Relaxed structures from a DFT study of an adatom of O on free-standing monolayer PdS2 (pentagonal)

They can include metastable forms and reference structures, such as a clean host or a free molecule. Learned potentials proposed many of the starting structures, and made any amorphous part.

A slab (OPd24S48, charge +2), relaxed in r2SCAN+rVV10:
73
Lattice="16.2222 11.0517 0 -16.2222 11.0517 0 0 0 17" pbc="T T F"
S -2.717 3.997 7.141
S -1.12 1.237 7.231
S 4.277 6.748 7.216
S 9.687 6.746 7.228
S -1.13 6.765 7.185
S -2.737 9.518 7.2
S 2.681 9.521 7.185
S 8.096 9.515 7.19
S 13.495 9.501 7.22
S -1.139 12.29 7.196
S 4.279 12.289 7.178
S 9.701 12.283 7.196
S -2.736 15.044 7.214
S 2.678 15.06 7.219
S 8.078 15.062 7.228
S -1.133 17.815 7.237
S 2.679 3.988 7.261
S -6.534 6.751 7.283
S -13.538 9.527 7.299
S -8.132 9.517 7.312
S -11.944 12.278 7.296
S -6.541 12.27 7.279
S -8.134 15.037 7.263
S 4.28 17.818 7.27
Pd -3.277 6.141 7.827
Pd -0.58 8.914 7.831
Pd 4.831 8.91 7.83
Pd 2.128 11.673 7.82
Pd 7.54 11.669 7.82
Pd -0.583 3.39 7.867
Pd 4.83 3.385 7.913
Pd -8.689 6.146 7.921
Pd 2.123 6.149 7.859
Pd 7.535 6.146 7.872
Pd -11.39 8.911 7.94
Pd -5.974 8.902 7.914
Pd 10.239 8.905 7.855
Pd -14.102 11.676 7.924
Pd -8.688 11.67 7.94
Pd -3.278 11.671 7.866
Pd 12.947 11.671 7.863
Pd -5.981 14.429 7.891
Pd -0.582 14.435 7.851
Pd 4.826 14.434 7.854
Pd 10.245 14.441 7.864
Pd -3.284 17.195 7.873
Pd 2.124 17.201 7.888
Pd -0.581 19.962 7.894
S -3.857 2.755 8.46
S 1.556 2.781 8.541
S -5.406 5.528 8.548
S 5.382 5.548 8.522
S -0.037 5.551 8.487
S -3.811 8.289 8.513
S 1.57 8.307 8.467
S 6.982 8.306 8.476
S -5.413 11.053 8.548
S -0.022 11.066 8.465
S 5.387 11.064 8.459
S 10.787 11.057 8.495
S 16.183 11.069 8.536
S -3.824 13.825 8.523
S 1.57 13.818 8.476
S 6.978 13.812 8.478
S -5.43 16.583 8.517
S -0.029 16.582 8.511
S 5.378 16.576 8.541
S -3.835 19.348 8.524
S 1.561 19.345 8.549
S -9.241 8.289 8.581
S -10.839 11.064 8.591
S -9.24 13.829 8.557
O -3.534 3.053 9.859

A slab (OPd24S48, charge +1, net moment 1 μB), relaxed in r2SCAN+rVV10:
73
Lattice="16.2222 11.0517 0 -16.2222 11.0517 0 0 0 17" pbc="T T F"
S -2.723 3.999 7.138
S -1.132 1.234 7.192
S 2.677 4.001 7.211
S -6.534 6.744 7.235
S -1.129 6.769 7.187
S 4.274 6.762 7.235
S 9.687 6.756 7.23
S -13.544 9.522 7.202
S -8.126 9.515 7.213
S -2.725 9.522 7.204
S 2.681 9.523 7.249
S 8.09 9.518 7.234
S 13.487 9.503 7.215
S -11.949 12.286 7.194
S -6.532 12.277 7.209
S -1.129 12.286 7.231
S 4.276 12.28 7.245
S 9.694 12.279 7.228
S -8.13 15.049 7.211
S -2.728 15.041 7.22
S 2.676 15.042 7.237
S 8.076 15.049 7.232
S -1.135 17.807 7.223
S 4.275 17.804 7.214
Pd -0.583 3.386 7.833
Pd 4.828 3.384 7.849
Pd -3.279 6.144 7.818
Pd -11.393 8.909 7.844
Pd -14.1 11.675 7.838
Pd -8.686 11.67 7.844
Pd -8.689 6.148 7.878
Pd 2.121 6.149 7.864
Pd 7.535 6.145 7.869
Pd -5.978 8.902 7.857
Pd -0.579 8.912 7.864
Pd 4.832 8.91 7.888
Pd 10.239 8.907 7.882
Pd -3.28 11.671 7.864
Pd 2.125 11.672 7.89
Pd 7.538 11.67 7.874
Pd 12.946 11.673 7.865
Pd -5.983 14.431 7.858
Pd -0.58 14.436 7.88
Pd 4.827 14.434 7.88
Pd 10.244 14.441 7.876
Pd -3.284 17.192 7.871
Pd 2.124 17.198 7.862
Pd -0.581 19.962 7.856
S -0.027 0.016 8.485
S -3.855 2.758 8.463
S 1.562 2.773 8.485
S -5.412 5.539 8.531
S -0.038 5.538 8.483
S 5.385 5.53 8.51
S -9.244 8.303 8.499
S -3.825 8.291 8.496
S 1.564 8.295 8.521
S 6.984 8.295 8.522
S -10.839 11.063 8.48
S -5.429 11.055 8.502
S -0.029 11.062 8.525
S 5.392 11.062 8.531
S 10.794 11.059 8.528
S -9.243 13.82 8.486
S -3.836 13.822 8.516
S 1.568 13.825 8.527
S 6.978 13.823 8.517
S -5.431 16.579 8.516
S -0.025 16.592 8.515
S 5.379 16.591 8.514
S -3.832 19.344 8.527
S 1.571 19.354 8.49
O -3.524 3.061 9.862

A slab (OPd24S48), relaxed in r2SCAN+rVV10:
73
Lattice="16.2222 11.0517 0 -16.2222 11.0517 0 0 0 17" pbc="T T F"
S -2.72 3.99 7.138
S -1.132 6.758 7.139
S 2.683 9.52 7.147
S -1.125 1.225 7.212
S 2.683 3.986 7.198
S -6.541 6.752 7.221
S 4.277 6.75 7.173
S 9.687 6.751 7.204
S -13.54 9.52 7.249
S -8.137 9.516 7.238
S -2.73 9.523 7.16
S 8.096 9.514 7.172
S 13.497 9.504 7.228
S -11.947 12.276 7.238
S -6.544 12.277 7.219
S -1.136 12.288 7.171
S 4.276 12.289 7.157
S 9.698 12.284 7.189
S -8.134 15.039 7.213
S -2.729 15.047 7.207
S 2.677 15.055 7.196
S 8.079 15.054 7.193
S -1.132 17.808 7.23
S 4.273 17.815 7.231
Pd -0.579 3.385 7.83
Pd -3.28 6.141 7.793
Pd 2.124 6.147 7.815
Pd 7.533 6.145 7.841
Pd -0.579 8.909 7.795
Pd 4.83 8.909 7.804
Pd -3.279 11.67 7.833
Pd 2.128 11.67 7.805
Pd 7.538 11.669 7.81
Pd -0.579 14.432 7.843
Pd 4.826 14.434 7.833
Pd 4.829 3.383 7.863
Pd -8.691 6.145 7.871
Pd -11.391 8.909 7.894
Pd -5.98 8.904 7.857
Pd 10.237 8.906 7.852
Pd -14.099 11.674 7.883
Pd -8.689 11.67 7.882
Pd 12.945 11.672 7.866
Pd -5.985 14.43 7.861
Pd 10.243 14.444 7.853
Pd -3.285 17.194 7.868
Pd 2.124 17.198 7.874
Pd -0.577 19.959 7.882
S 1.57 8.303 8.443
S 5.387 11.061 8.446
S -3.865 2.756 8.458
S 1.563 2.784 8.503
S -5.413 5.542 8.513
S -0.031 5.545 8.451
S 5.381 5.542 8.485
S -9.241 8.293 8.536
S -3.82 8.29 8.462
S 6.975 8.303 8.467
S -10.836 11.063 8.54
S -5.42 11.055 8.502
S -0.02 11.056 8.451
S 10.785 11.06 8.502
S 16.196 11.065 8.523
S -9.245 13.828 8.518
S -3.833 13.817 8.499
S 1.572 13.815 8.477
S 6.974 13.816 8.469
S -5.434 16.582 8.508
S -0.023 16.577 8.517
S 5.382 16.579 8.512
S -3.842 19.343 8.521
S 1.568 19.347 8.538
O -3.544 3.059 9.862

A slab (OPd24S48), relaxed in r2SCAN+rVV10:
73
Lattice="16.2222 11.0517 0 -16.2222 11.0517 0 0 0 17" pbc="T T F"
S -6.518 6.77 7.232
S 8.07 9.498 7.198
S 9.682 12.283 7.178
S 8.09 15.046 7.184
S -2.7 3.995 7.323
S 4.251 6.727 7.341
S 9.685 6.731 7.29
S -8.124 9.536 7.304
S 2.66 9.507 7.324
S 4.246 12.278 7.261
S 2.638 15.04 7.347
S -1.114 6.766 7.369
S -2.707 9.546 7.369
S 13.541 9.509 7.381
S -6.538 12.288 7.359
S -8.142 15.023 7.352
S 4.268 17.81 7.403
S -1.092 1.224 7.483
S 2.657 3.952 7.464
S -1.12 12.323 7.458
S -2.687 15.077 7.517
S -12.031 12.236 7.553
S -13.613 9.44 7.734
S -1.087 17.864 7.69
Pd 7.532 11.663 7.828
Pd -8.663 6.136 7.88
Pd 7.529 6.135 7.946
Pd -5.976 8.912 7.94
Pd 4.821 8.897 7.925
Pd 10.214 8.907 7.884
Pd 4.829 14.424 7.901
Pd 10.231 14.434 7.853
Pd -3.277 6.148 7.956
Pd 2.117 6.134 8.045
Pd -0.571 8.918 8.028
Pd -8.687 11.67 8.013
Pd 2.127 11.664 7.999
Pd 12.936 11.673 7.962
Pd -5.99 14.436 8.02
Pd -0.587 3.396 8.079
Pd 4.813 3.358 8.085
Pd -11.358 8.892 8.062
Pd -3.276 11.686 8.053
Pd -3.279 17.212 8.133
Pd -0.551 14.455 8.174
Pd 2.187 17.174 8.223
Pd -14.151 11.627 8.309
S -5.441 5.529 8.534
S 6.981 8.305 8.539
S 5.398 11.059 8.521
S 10.758 11.068 8.502
S 6.991 13.813 8.48
Pd -0.761 20.025 8.47
S -3.868 2.773 8.567
S 5.392 5.533 8.636
S -9.196 8.274 8.589
S -3.841 8.293 8.615
S -5.435 11.051 8.645
S 5.444 16.549 8.587
S -3.896 19.389 8.639
S -0.038 5.558 8.705
S 1.582 8.3 8.657
S -10.801 11.029 8.743
S -0.004 11.059 8.706
S -9.238 13.818 8.678
S -3.859 13.825 8.727
S 1.62 13.812 8.7
S -5.461 16.601 8.652
S 1.539 2.784 8.803
S 0.02 16.589 8.935
S -0.144 0.104 8.974
S 2.127 19.167 9.343
O 0.727 19.573 9.822

A slab (OPd24S48), relaxed in HSE06:
73
Lattice="16.2796 11.0471 0 -16.2796 11.0471 0 0 0 17" pbc="T T F"
S 9.71 6.755 7.146
S -13.581 9.516 7.147
S -11.997 12.278 7.147
S -6.568 12.271 7.145
S -1.142 12.273 7.15
S -8.156 15.038 7.138
S -2.728 15.036 7.138
S -1.144 17.801 7.147
S -1.142 1.233 7.182
S -2.732 3.991 7.189
S 2.694 3.993 7.16
S -6.564 6.744 7.205
S -1.149 6.751 7.173
S 4.279 6.754 7.159
S -8.151 9.508 7.165
S -2.728 9.51 7.165
S 2.697 9.513 7.165
S 8.126 9.516 7.16
S 13.547 9.511 7.17
S 4.285 12.276 7.159
S 9.723 12.283 7.191
S 2.698 15.036 7.15
S 8.12 15.042 7.19
S 4.286 17.8 7.154
Pd -0.579 3.381 7.811
Pd 4.846 3.382 7.778
Pd -8.722 6.145 7.817
Pd -3.298 6.144 7.812
Pd 2.131 6.146 7.796
Pd 7.561 6.143 7.775
Pd -11.433 8.907 7.783
Pd -6.002 8.903 7.806
Pd -0.579 8.904 7.796
Pd 4.848 8.905 7.79
Pd 10.273 8.903 7.796
Pd -14.144 11.667 7.785
Pd -8.718 11.665 7.777
Pd -3.292 11.666 7.782
Pd 2.134 11.667 7.788
Pd 7.563 11.667 7.796
Pd 12.99 11.667 7.83
Pd -6.007 14.427 7.768
Pd -0.58 14.427 7.774
Pd 4.844 14.428 7.792
Pd 10.278 14.439 7.848
Pd -3.294 17.186 7.775
Pd 2.134 17.19 7.776
Pd -0.58 19.951 7.786
S -0.009 0.005 8.426
S 1.574 2.772 8.424
S -0.017 5.536 8.433
S 5.413 5.533 8.411
S -9.287 8.3 8.429
S -3.851 8.299 8.437
S 1.57 8.297 8.43
S 6.998 8.293 8.415
S -10.868 11.06 8.407
S -5.441 11.062 8.415
S -0.016 11.06 8.417
S 5.414 11.057 8.418
S -9.282 13.819 8.399
S -3.857 13.82 8.4
S 1.568 13.821 8.411
S 6.987 13.816 8.434
S -5.443 16.577 8.401
S -0.015 16.58 8.404
S 5.403 16.583 8.425
S -3.858 19.332 8.422
S 1.572 19.342 8.405
S -3.887 2.749 8.45
S -5.44 5.548 8.491
S 10.833 11.049 8.452
O -3.6 3.01 9.862

A slab (OPd24S48, charge -1, net moment 1 μB), relaxed in r2SCAN+rVV10:
73
Lattice="16.2222 11.0517 0 -16.2222 11.0517 0 0 0 17" pbc="T T F"
S -1.226 1.295 7.326
S -2.779 4.04 7.256
S -1.136 6.781 7.328
S -6.562 6.781 7.357
S -8.152 9.532 7.42
S -2.737 9.548 7.366
S 2.689 9.503 7.394
S -6.55 12.31 7.437
S -1.135 12.301 7.409
S 4.28 12.273 7.419
S 2.68 15.033 7.446
S 8.063 15.043 7.387
S 2.636 3.935 7.524
S 4.27 6.726 7.458
S 9.698 6.769 7.508
S 8.112 9.513 7.475
S -12.002 12.269 7.508
S 9.687 12.269 7.454
S -8.137 15.055 7.486
S -2.71 15.091 7.511
S 4.262 17.805 7.527
S -1.093 17.852 7.647
S -13.584 9.461 7.715
S 13.667 9.572 7.721
Pd -0.662 3.409 7.934
Pd -3.293 6.177 7.961
Pd -5.993 8.927 8.026
Pd -0.59 8.92 8.003
Pd 2.129 11.654 8.05
Pd 10.221 14.452 8.014
Pd -8.688 6.145 8.057
Pd 2.105 6.125 8.073
Pd 7.535 6.149 8.134
Pd 4.828 8.892 8.076
Pd 10.266 8.924 8.146
Pd -8.695 11.677 8.093
Pd -3.282 11.688 8.053
Pd 7.536 11.667 8.088
Pd 12.932 11.734 8.101
Pd -5.983 14.449 8.123
Pd -0.569 14.427 8.125
Pd 4.833 14.419 8.083
Pd 4.801 3.366 8.156
Pd -11.387 8.897 8.185
Pd 2.143 17.147 8.218
Pd -3.26 17.226 8.208
Pd -14.12 11.601 8.391
Pd -0.466 19.948 8.55
S -3.84 2.845 8.615
S -0.066 5.541 8.64
S -5.43 5.555 8.624
S -9.213 8.294 8.74
S -3.839 8.316 8.655
S 1.547 8.287 8.667
S 5.382 11.048 8.717
S -5.429 11.067 8.699
S -0.026 11.055 8.682
S 1.584 13.791 8.73
S 6.986 13.822 8.712
S 1.425 2.751 8.779
S 5.378 5.527 8.771
S 6.972 8.301 8.759
S -10.834 11.068 8.768
S 10.798 11.088 8.79
S -9.255 13.819 8.765
S -3.834 13.826 8.754
S -5.423 16.596 8.803
S 5.41 16.561 8.76
S -0.01 16.538 8.865
S -3.819 19.383 8.865
S 1.682 19.235 9.066
S 0.314 21.85 9.622
O -0.759 0.826 9.744

A slab (OPd24S48, charge -1, net moment 1 μB), relaxed in r2SCAN+rVV10:
73
Lattice="16.2222 11.0517 0 -16.2222 11.0517 0 0 0 17" pbc="T T F"
S -11.929 12.323 6.643
S -13.593 9.573 6.706
S -8.107 15.068 6.749
S 2.667 4.023 6.757
S 4.283 6.789 6.789
S 9.722 6.774 6.843
S -6.535 12.273 6.786
S -2.707 3.96 6.943
S -6.585 6.739 6.921
S -1.144 6.731 6.858
S -8.174 9.497 6.851
S -2.734 9.501 6.854
S 2.687 9.535 6.868
S 8.128 9.545 6.902
S -1.126 12.261 6.889
S -2.686 15.041 6.936
S -1.063 1.178 7.029
S 13.635 9.5 7.043
S 4.257 12.317 6.99
S 9.702 12.284 6.968
S 8.073 15.049 6.985
S 2.63 15.06 7.133
S -1.021 17.733 7.156
S 4.046 17.853 7.187
Pd 4.834 3.41 7.343
Pd 2.14 6.16 7.447
Pd 7.556 6.158 7.437
Pd -14.035 11.72 7.4
Pd -8.7 11.677 7.402
Pd -5.982 14.429 7.446
Pd -3.288 6.128 7.535
Pd -6.017 8.899 7.508
Pd -0.584 8.884 7.503
Pd 4.841 8.918 7.497
Pd 10.282 8.908 7.545
Pd -11.503 8.959 7.544
Pd -3.29 11.651 7.495
Pd -0.539 3.369 7.573
Pd -8.745 6.16 7.586
Pd 13 11.645 7.646
Pd 2.114 11.652 7.601
Pd 7.546 11.678 7.595
Pd 10.24 14.433 7.607
Pd -3.247 17.187 7.597
Pd -0.59 14.378 7.678
Pd 4.802 14.451 7.677
Pd -0.386 19.902 7.75
S -10.877 11.134 8.005
S -9.254 13.836 8.002
S 1.647 2.803 8.125
S 0.009 5.535 8.141
S 5.399 5.54 8.05
S -3.859 8.289 8.144
S 1.576 8.29 8.138
S 6.991 8.288 8.135
S -5.454 11.059 8.11
S -5.428 16.571 8.134
Pd 2.004 17.161 8.067
S -3.824 2.758 8.244
S -5.436 5.542 8.214
S -9.327 8.331 8.166
S -0.046 11.019 8.185
S 5.395 11.048 8.217
S 10.83 11.044 8.238
S -3.86 13.799 8.151
S -3.799 19.333 8.236
S -16.064 11.045 8.271
S 6.97 13.824 8.274
S 5.347 16.619 8.309
S 1.551 13.755 8.353
S -0.145 16.46 8.557
S 1.436 19.133 9.139
O 0.605 18.831 10.357

A slab (OPd24S48, charge -1, net moment 1 μB), relaxed in r2SCAN+rVV10:
73
Lattice="16.2222 11.0517 0 -16.2222 11.0517 0 0 0 17" pbc="T T F"
S -2.719 3.999 7.139
S 9.69 6.749 7.117
S 13.502 9.506 7.141
S -8.131 15.041 7.141
S -2.719 15.034 7.121
S -1.121 17.807 7.145
S -1.127 1.25 7.168
S 2.671 4 7.169
S -6.528 6.745 7.217
S -1.126 6.759 7.154
S 4.269 6.759 7.157
S -13.545 9.525 7.18
S -8.128 9.513 7.207
S -2.724 9.513 7.152
S 2.671 9.531 7.167
S 8.096 9.527 7.151
S -11.948 12.285 7.18
S -6.533 12.267 7.15
S -1.125 12.279 7.152
S 4.271 12.288 7.183
S 9.708 12.281 7.179
S 2.668 15.056 7.171
S 8.082 15.059 7.213
S 4.277 17.815 7.205
Pd -0.572 3.392 7.82
Pd 4.83 3.392 7.807
Pd -3.271 6.146 7.806
Pd 7.534 6.145 7.776
Pd 2.117 6.154 7.814
Pd -11.394 8.92 7.843
Pd -5.976 8.904 7.839
Pd -0.576 8.91 7.807
Pd 4.828 8.914 7.798
Pd 10.245 8.9 7.785
Pd -14.099 11.68 7.821
Pd -8.685 11.673 7.819
Pd -3.272 11.665 7.797
Pd 2.119 11.682 7.821
Pd 7.536 11.681 7.81
Pd 12.96 11.662 7.843
Pd -5.98 14.428 7.776
Pd -0.577 14.432 7.798
Pd 4.82 14.443 7.835
Pd -3.272 17.182 7.776
Pd 2.119 17.206 7.827
Pd -0.575 19.959 7.799
Pd -8.692 6.151 7.861
Pd 10.248 14.444 7.869
S 5.383 5.548 8.447
S 6.98 8.296 8.417
S -9.24 13.831 8.436
S -3.826 13.821 8.424
S -5.43 16.585 8.411
S -3.824 19.33 8.424
S -3.853 2.747 8.483
S 1.569 2.78 8.472
S -5.408 5.548 8.517
S -0.03 5.548 8.471
S -9.249 8.307 8.496
S -3.814 8.295 8.466
S 1.57 8.305 8.466
S 10.782 11.049 8.468
S -10.84 11.076 8.481
S -5.422 11.067 8.455
S -0.028 11.062 8.461
S 5.378 11.064 8.465
S 16.198 11.062 8.45
S 1.566 13.833 8.471
S 6.965 13.825 8.467
S -0.029 16.585 8.453
S 5.372 16.596 8.505
S 1.568 19.357 8.479
O -3.508 3.061 9.883

A slab (OPd24S48, charge -2), relaxed in r2SCAN+rVV10:
73
Lattice="16.2222 11.0517 0 -16.2222 11.0517 0 0 0 17" pbc="T T F"
S -13.46 9.566 6.605
S -11.902 12.309 6.635
S 2.673 4.013 6.714
S -1.138 6.741 6.841
S 4.286 6.788 6.775
S -6.509 12.278 6.826
S -8.102 15.064 6.788
S -2.721 3.963 6.896
S -6.569 6.752 6.912
S 9.713 6.762 6.876
S -8.142 9.495 6.886
S -2.726 9.515 6.892
S 2.678 9.541 6.864
S 8.103 9.546 6.871
S 9.688 12.289 6.932
S 8.072 15.054 6.943
S -1.081 1.163 6.961
S 13.559 9.498 6.986
S -1.126 12.277 6.96
S 4.247 12.326 6.985
S -2.685 15.052 7.049
S 4.059 17.886 7.124
S 2.636 15.076 7.151
S -1.066 17.741 7.246
Pd 4.833 3.4 7.34
Pd -14.017 11.687 7.328
Pd 2.143 6.15 7.415
Pd 7.543 6.159 7.45
Pd -8.679 11.678 7.424
Pd -0.552 3.356 7.501
Pd -3.278 6.128 7.518
Pd -5.991 8.903 7.533
Pd -0.577 8.886 7.517
Pd 4.83 8.92 7.484
Pd 10.246 8.909 7.544
Pd -11.406 8.968 7.498
Pd -5.984 14.43 7.511
Pd -8.729 6.162 7.567
Pd -3.285 11.656 7.563
Pd 2.113 11.656 7.617
Pd 7.533 11.684 7.565
Pd 12.975 11.651 7.605
Pd 10.237 14.437 7.571
Pd 4.806 14.459 7.66
Pd -3.277 17.189 7.687
Pd -0.578 14.39 7.757
Pd -0.52 19.893 7.831
S 1.627 2.767 8.042
S -10.852 11.131 8.012
S -9.264 13.829 8.024
Pd 2.023 17.198 8.039
S 0.014 5.512 8.095
S 5.385 5.541 8.05
S 1.582 8.275 8.127
S 6.977 8.295 8.121
S -3.827 2.765 8.209
S -5.426 5.536 8.191
S -9.28 8.32 8.211
S -3.838 8.279 8.171
S -16.062 11.032 8.191
S -0.036 11.014 8.225
S -5.448 11.058 8.161
S 5.389 11.052 8.203
S 10.808 11.055 8.213
S -3.868 13.796 8.24
S 6.978 13.832 8.244
S -5.466 16.578 8.209
S -3.841 19.363 8.241
S 5.347 16.638 8.259
S 1.577 13.764 8.384
S -0.109 16.481 8.605
S 1.396 19.218 9.026
O 0.849 18.891 10.395

A slab (OPd24S48, charge -2), relaxed in r2SCAN+rVV10:
73
Lattice="16.2222 11.0517 0 -16.2222 11.0517 0 0 0 17" pbc="T T F"
S -1.284 1.322 6.969
S -2.78 4.029 7.103
S -1.116 6.778 7.219
S -6.572 6.78 7.284
S -2.731 9.557 7.272
S 8.057 15.038 7.346
S -8.165 9.532 7.373
S 2.691 9.499 7.392
S -6.559 12.32 7.38
S -1.121 12.308 7.366
S 4.282 12.27 7.435
S 9.696 12.254 7.432
S 2.617 3.92 7.503
S 4.266 6.726 7.452
S 9.698 6.78 7.484
S 8.122 9.519 7.476
S -12.026 12.268 7.489
S 2.683 15.032 7.468
S -8.141 15.061 7.461
S -2.693 15.103 7.476
S 4.249 17.805 7.545
S -1.072 17.864 7.648
S -13.604 9.441 7.729
S 13.729 9.615 7.67
Pd -0.674 3.39 7.802
Pd -3.282 6.169 7.828
Pd -5.994 8.929 7.942
Pd -0.594 8.915 7.93
Pd 10.231 14.445 7.934
Pd -8.686 6.144 8.018
Pd 2.092 6.113 8.043
Pd 2.128 11.648 8.05
Pd -8.701 11.678 8.05
Pd -3.277 11.691 7.975
Pd 12.961 11.748 8.014
Pd 4.786 3.361 8.136
Pd 7.535 6.151 8.118
Pd 4.829 8.889 8.077
Pd 10.289 8.934 8.119
Pd 7.545 11.669 8.087
Pd -0.562 14.427 8.113
Pd 4.839 14.416 8.092
Pd -5.981 14.455 8.076
Pd -11.392 8.901 8.183
Pd -3.245 17.239 8.164
Pd 2.138 17.144 8.25
Pd -14.175 11.599 8.366
S -3.811 2.862 8.503
S -5.404 5.547 8.516
S -3.836 8.311 8.543
S -0.092 5.516 8.55
S 1.524 8.271 8.635
S -0.037 11.043 8.642
S -5.423 11.063 8.614
Pd -0.457 19.984 8.571
S 1.354 2.729 8.712
S -9.205 8.295 8.708
S 5.39 11.044 8.726
S -10.84 11.074 8.736
S -9.262 13.817 8.732
S -3.832 13.824 8.693
S 1.581 13.781 8.738
S 7.002 13.828 8.697
S 5.375 5.521 8.755
S 6.977 8.299 8.751
S 10.845 11.095 8.763
S -5.41 16.601 8.757
S 5.423 16.561 8.754
S -3.781 19.41 8.793
S -0.021 16.536 8.875
S 1.686 19.234 9.102
S 0.309 21.872 9.69
O -0.728 0.797 10.031

A slab (OPd24S48, charge -2), relaxed in r2SCAN+rVV10:
73
Lattice="16.2222 11.0517 0 -16.2222 11.0517 0 0 0 17" pbc="T T F"
S 9.706 6.75 7.044
S 4.259 6.767 7.143
S 8.104 9.539 7.139
S 13.509 9.513 7.116
S -11.951 12.286 7.126
S -6.511 12.255 7.09
S -8.12 15.038 7.075
S -2.707 15.022 7.096
S -1.114 17.807 7.117
S -1.146 1.277 7.167
S -2.725 4.002 7.18
S 2.656 4.011 7.165
S -6.509 6.733 7.22
S -1.126 6.757 7.209
S -13.555 9.524 7.156
S -8.115 9.502 7.187
S -2.721 9.501 7.194
S 2.653 9.542 7.229
S -1.118 12.272 7.181
S 4.262 12.288 7.217
S 9.726 12.279 7.182
S 2.653 15.057 7.204
S 8.09 15.058 7.245
S 4.275 17.809 7.199
Pd 7.542 6.138 7.709
Pd 10.252 8.893 7.748
Pd -5.977 14.421 7.719
Pd -3.265 17.175 7.732
Pd -0.571 3.401 7.848
Pd 4.826 3.393 7.756
Pd 2.102 6.157 7.834
Pd -11.4 8.921 7.812
Pd -5.974 8.894 7.845
Pd 4.822 8.916 7.803
Pd -14.106 11.689 7.787
Pd -8.674 11.668 7.759
Pd -3.271 11.662 7.803
Pd 7.542 11.686 7.812
Pd -0.578 14.434 7.813
Pd 2.104 17.216 7.827
Pd -0.576 19.96 7.775
Pd -8.69 6.148 7.859
Pd -3.276 6.15 7.856
Pd -0.577 8.91 7.863
Pd 2.103 11.698 7.872
Pd 12.965 11.655 7.863
Pd 4.81 14.445 7.861
Pd 10.247 14.438 7.911
S -5.43 16.585 8.342
S 5.392 5.552 8.397
S 6.986 8.285 8.369
S -10.838 11.087 8.42
S -5.428 11.071 8.427
S 16.197 11.063 8.418
S -9.234 13.831 8.356
S -3.823 13.823 8.407
S -0.042 16.594 8.449
S -3.815 19.319 8.386
S 1.574 2.776 8.464
S -5.412 5.544 8.541
S -0.034 5.551 8.528
S -9.253 8.313 8.468
S -3.81 8.298 8.523
S 1.57 8.303 8.523
S 10.782 11.037 8.46
S -0.039 11.065 8.513
S 5.379 11.066 8.477
S 1.561 13.849 8.523
S 6.959 13.824 8.477
S 5.369 16.61 8.508
S 1.57 19.369 8.475
S -3.847 2.742 8.557
O -3.483 3.059 9.956

A slab (OPd24S48), relaxed in rev-vdW-DF2:
73
Lattice="16.3053 11.1023 0 -16.3053 11.1023 0 0 0 17" pbc="T T F"
S -2.731 4.014 7.123
S -1.142 6.792 7.114
S 4.295 6.785 7.145
S -2.74 9.571 7.128
S 2.701 9.566 7.12
S 8.14 9.56 7.148
S -1.144 12.348 7.14
S 4.295 12.347 7.13
S -1.138 1.234 7.189
S 2.699 4.008 7.167
S -6.579 6.787 7.192
S 9.732 6.785 7.177
S 13.567 9.55 7.201
S -13.607 9.567 7.211
S -8.176 9.563 7.202
S -12.012 12.337 7.201
S -6.582 12.337 7.183
S 9.746 12.344 7.173
S -8.174 15.112 7.181
S -2.74 15.119 7.175
S 2.695 15.126 7.164
S 8.124 15.125 7.169
S -1.142 17.892 7.198
S 4.292 17.898 7.196
Pd -0.583 3.401 7.816
Pd 4.853 3.398 7.838
Pd -3.298 6.171 7.777
Pd 2.134 6.176 7.795
Pd 7.571 6.173 7.822
Pd -6.011 8.947 7.831
Pd 4.854 8.95 7.787
Pd 10.287 8.945 7.839
Pd -0.581 8.951 7.773
Pd -3.296 11.725 7.808
Pd 2.139 11.724 7.784
Pd 7.576 11.722 7.794
Pd -6.017 14.496 7.837
Pd -0.581 14.499 7.82
Pd 4.85 14.5 7.812
Pd 10.29 14.512 7.848
Pd -3.301 17.271 7.848
Pd 2.135 17.277 7.847
Pd -8.736 6.174 7.851
Pd -11.451 8.95 7.865
Pd -14.171 11.727 7.856
Pd -8.735 11.724 7.855
Pd 13.011 11.72 7.859
Pd -0.581 20.05 7.86
S -0.028 5.568 8.443
S -3.844 8.329 8.448
S 1.575 8.338 8.433
S -0.017 11.105 8.439
S 5.417 11.109 8.438
S -3.891 2.762 8.468
S 1.569 2.792 8.49
S -5.439 5.57 8.505
S 5.412 5.564 8.474
S -9.293 8.33 8.518
S 7.006 8.336 8.459
S -10.89 11.111 8.52
S -5.446 11.104 8.484
S 10.841 11.104 8.502
S 16.284 11.111 8.511
S -9.296 13.888 8.502
S -3.857 13.878 8.484
S 1.577 13.876 8.463
S 7.005 13.877 8.461
S -5.459 16.654 8.496
S -0.019 16.651 8.501
S 5.411 16.653 8.497
S -3.865 19.426 8.513
S 1.574 19.434 8.518
O -3.569 3.068 9.886
